Trigonal RaPtCl6 from first principles

This crystal was modelled from RaPdCl6 (R-3m; itself a constructed crystal) by replacing Pd by Pt.

How was it computed?
The geometry is from r2SCAN (VASP, 450 eV cutoff) under symmetry constraints. Values from the hybrid HSE06 (VASP), PBEsol (VASP) and the machine-learned potential PET-MAD-S 1.6 follow a separate relaxation.

Computing times, on virtual CPUs of a shared Intel Xeon server
Method | k-points | One run
r2SCAN (VASP) | 4×4×4 | 3.1 min on 1 CPU
PBEsol (VASP) | 4×4×4 | 51 s on 1 CPU
r2SCAN+rVV10 (VASP) | 4×4×4 | 4.1 min on 2 CPUs
r2SCANh (VASP) | 3×3×3 | 2.3 min on 16 CPUs
HSE06 (VASP) | 3×3×3 | 2.1 min on 16 CPUs
PET-MAD-S 1.6 | n/a | under 1 s on 1 CPU
One run is the wall time to compute the 8-atom cell from scratch, at fixed geometry with those k-points, plus any analysis of its bands, orbitals and charges, which differs between methods. Semilocal runs correct the energies, forces and stresses of r2SCANh (VASP) and HSE06 (VASP) for a coarse k-mesh, and a single run's time leaves them out.

Spin-orbit coupling is left out of the properties listed below, though the crystal holds Pt and Ra. The HSE06 k-mesh is coarse, which can put its gap about 0.05 eV off.

Where are the atoms?
data_RaPtCl6
_symmetry_space_group_name_H-M 'R-3m'
_symmetry_Int_Tables_number 166
_cell_length_a 9.498
_cell_length_b 9.498
_cell_length_c 8.215
_cell_angle_alpha 90
_cell_angle_beta 90
_cell_angle_gamma 120
loop_
_atom_site_label
_atom_site_fract_x
_atom_site_fract_y
_atom_site_fract_z
Cl1 0.438 0.219 0.0015
Pt1 0 0 0.5
Ra1 0 0 0

Pt has 6 Cl at 2.33 Å.

What does the calculation predict?
Property | r2SCAN | HSE06 | PBEsol | PET-MAD-S 1.6
Band gap (eV) | 1.80 | 3.04 | 1.46 | n/a
Formation energy (eV/atom) | −1.473 | −1.337 | −1.295 | n/a
Volume per atom (Å³) | 26.74 | 27.72 | 25.71 | 27.35
Bulk modulus (GPa) | 25 | n/a | 24 | 23
Harmonic-mean hole mass (m_e) | n/a | 1.75 | n/a | n/a
Long-wavelength refractive index | n/a | n/a | 2.16 | n/a
Shear modulus (GPa) | 12 | n/a | 11 | 13
Debye temperature from elasticity (K) | 170 | n/a | 164 | 181

In r2SCAN the gap is nearly direct; the valence edge is mainly Cl p and Pt d; the conduction edge is mainly Pt d and Cl p.

What is known of its stability?
At 0 K, PBEsol finds it unstable, with imaginary vibration at the zone centre (down to 43i cm⁻¹).